Relaxed surfaces of Co5Pt4 (Cmcm)

Miller indices refer to the conventional cell with roughly a = 8.0 Å, b = 4.6 Å, c = 12.8 Å. A slab's termination, or an adsorbate's site, needn't be the most stable one. Unless it was free, the lattice is the bulk crystal's, which may come from another functional.

A (001) slab (10 Co and 8 Pt atoms, net moment 22.9 μB), relaxed in r2SCAN with the first 9 atoms held:
18
Lattice="4.6001 0 0 -2.3177 3.9735 0 0 0 24.9137" pbc="T T F"
Pt 0.4 0.696 5.828
Co 2.695 1.942 5.966
Co 0.319 3.306 5.966
Co 1.911 0.633 7.917
Co -0.416 1.969 7.917
Pt 1.892 3.295 7.939
Co 0.355 0.618 10.116
Pt 2.647 1.895 10.116
Pt 0.304 3.241 10.116
Co 1.904 0.614 12.293
Co -0.429 1.954 12.293
Pt 1.882 3.277 12.308
Pt 0.412 0.717 14.363
Co 2.711 2.028 14.398
Co 0.386 3.363 14.398
Co 1.933 3.366 16.429
Pt 1.99 0.754 16.556
Pt -0.351 2.098 16.556

A (001) slab with O added as an adsorbate (30 Co, 1 O and 24 Pt atoms, net moment 70 μB), relaxed in r2SCAN with the first 27 atoms held:
55
Lattice="-0.0354 7.947 0 -6.8824 -3.9735 0 0 0 24.9137" pbc="T T F"
Pt -2.613 0.75 5.859
Pt -4.954 2.094 5.859
Pt -0.354 2.094 5.859
Pt -4.93 4.723 5.859
Pt -0.33 4.723 5.859
Pt -2.672 6.068 5.859
Co -4.951 -0.612 5.986
Co -2.669 3.362 5.986
Co -0.387 7.335 5.986
Pt -6.473 -3.262 8.046
Co -4.176 -1.947 8.02
Co -6.495 -0.615 8.02
Co -1.895 -0.615 8.02
Pt -4.191 0.712 8.046
Co -6.494 2.026 8.02
Co -1.894 2.026 8.02
Co -4.213 3.359 8.02
Pt -1.909 4.685 8.046
Pt -4.995 -0.687 10.116
Co -2.685 0.629 10.103
Co -5.022 1.971 10.103
Co -0.422 1.971 10.103
Pt -2.712 3.287 10.116
Co -5.003 4.602 10.103
Co -0.403 4.602 10.103
Co -2.74 5.944 10.103
Pt -0.43 7.26 10.116
Co -6.523 -3.347 12.281
Pt -4.235 -2.076 12.292
Pt -6.574 -0.721 12.296
Pt -1.984 -0.725 12.291
Co -4.245 0.629 12.296
Pt -6.56 1.908 12.295
Pt -1.947 1.904 12.295
Pt -4.292 3.245 12.29
Co -1.963 4.6 12.291
Pt -4.972 -0.702 14.474
Co -2.703 0.632 14.458
Co -5.016 1.986 14.493
Co -0.405 1.962 14.487
Pt -2.735 3.298 14.489
Co -5.034 4.597 14.474
Co -0.412 4.603 14.467
Co -2.749 5.937 14.51
Pt -0.429 7.283 14.474
Co -6.559 -0.636 16.422
Co -1.968 -0.646 16.421
Co -6.49 1.881 16.415
Co -1.875 1.911 16.402
Co -4.152 -1.954 16.536
Pt -6.529 -3.321 16.636
Pt -4.18 0.708 16.566
Co -4.217 3.266 16.553
Pt -1.853 4.674 16.569
O -4.744 4.641 17.679

A (001) slab with O added as an adsorbate (30 Co, 1 O and 24 Pt atoms, net moment 69.8 μB), relaxed in r2SCAN with the first 27 atoms held:
55
Lattice="-0.0354 7.947 0 -6.8824 -3.9735 0 0 0 24.9137" pbc="T T F"
Pt -2.613 0.75 5.859
Pt -4.954 2.094 5.859
Pt -0.354 2.094 5.859
Pt -4.93 4.723 5.859
Pt -0.33 4.723 5.859
Pt -2.672 6.068 5.859
Co -4.951 -0.612 5.986
Co -2.669 3.362 5.986
Co -0.387 7.335 5.986
Pt -6.473 -3.262 8.046
Co -4.176 -1.947 8.02
Co -6.495 -0.615 8.02
Co -1.895 -0.615 8.02
Pt -4.191 0.712 8.046
Co -6.494 2.026 8.02
Co -1.894 2.026 8.02
Co -4.213 3.359 8.02
Pt -1.909 4.685 8.046
Pt -4.995 -0.687 10.116
Co -2.685 0.629 10.103
Co -5.022 1.971 10.103
Co -0.422 1.971 10.103
Pt -2.712 3.287 10.116
Co -5.003 4.602 10.103
Co -0.403 4.602 10.103
Co -2.74 5.944 10.103
Pt -0.43 7.26 10.116
Co -6.519 -3.347 12.332
Pt -4.237 -2.074 12.288
Pt -6.583 -0.719 12.284
Pt -1.973 -0.73 12.3
Co -4.238 0.631 12.287
Pt -6.549 1.912 12.292
Pt -1.95 1.897 12.29
Pt -4.288 3.251 12.291
Co -1.961 4.604 12.277
Pt -5 -0.683 14.455
Co -2.701 0.614 14.477
Co -0.408 1.942 14.478
Co -5.029 1.969 14.461
Pt -2.689 3.26 14.476
Co -5.017 4.6 14.491
Co -0.433 4.618 14.459
Co -2.726 5.944 14.486
Pt -0.449 7.28 14.504
Co -4.181 -2.057 16.421
Co -6.588 -0.632 16.411
Co -6.499 1.883 16.406
Co -4.295 3.299 16.416
Co -2.057 -0.721 16.552
Pt -4.262 0.697 16.558
Co -1.936 1.986 16.553
Pt -1.939 4.658 16.575
Pt -6.392 -3.257 16.651
O -1.396 0.627 17.651

A (001) slab with O added as an adsorbate (30 Co, 1 O and 24 Pt atoms, net moment 69.6 μB), relaxed in r2SCAN with the first 27 atoms held:
55
Lattice="-0.0354 7.947 0 -6.8824 -3.9735 0 0 0 24.9137" pbc="T T F"
Pt -2.613 0.75 5.859
Pt -4.954 2.094 5.859
Pt -0.354 2.094 5.859
Pt -4.93 4.723 5.859
Pt -0.33 4.723 5.859
Pt -2.672 6.068 5.859
Co -4.951 -0.612 5.986
Co -2.669 3.362 5.986
Co -0.387 7.335 5.986
Pt -6.473 -3.262 8.046
Co -4.176 -1.947 8.02
Co -6.495 -0.615 8.02
Co -1.895 -0.615 8.02
Pt -4.191 0.712 8.046
Co -6.494 2.026 8.02
Co -1.894 2.026 8.02
Co -4.213 3.359 8.02
Pt -1.909 4.685 8.046
Pt -4.995 -0.687 10.116
Co -2.685 0.629 10.103
Co -5.022 1.971 10.103
Co -0.422 1.971 10.103
Pt -2.712 3.287 10.116
Co -5.003 4.602 10.103
Co -0.403 4.602 10.103
Co -2.74 5.944 10.103
Pt -0.43 7.26 10.116
Co -6.513 -3.331 12.249
Pt -4.229 -2.064 12.294
Pt -6.57 -0.719 12.294
Pt -1.975 -0.72 12.289
Co -4.233 0.639 12.29
Pt -6.545 1.905 12.289
Pt -1.942 1.905 12.291
Pt -4.294 3.256 12.291
Co -1.952 4.611 12.288
Pt -0.405 7.304 14.429
Pt -4.978 -0.658 14.467
Co -2.697 0.649 14.5
Co -4.999 1.971 14.5
Co -0.399 2.009 14.512
Pt -2.699 3.309 14.451
Co -4.981 4.641 14.512
Co -0.397 4.601 14.486
Co -2.744 5.949 14.486
Co -1.915 -0.698 16.411
Co -1.917 1.945 16.422
Co -6.556 1.968 16.411
Co -4.272 3.298 16.422
Co -4.179 -2.069 16.534
Co -6.6 -0.679 16.534
Pt -6.525 -3.35 16.577
Pt -4.164 0.759 16.645
Pt -1.922 4.663 16.57
O -5.103 -0.876 17.629
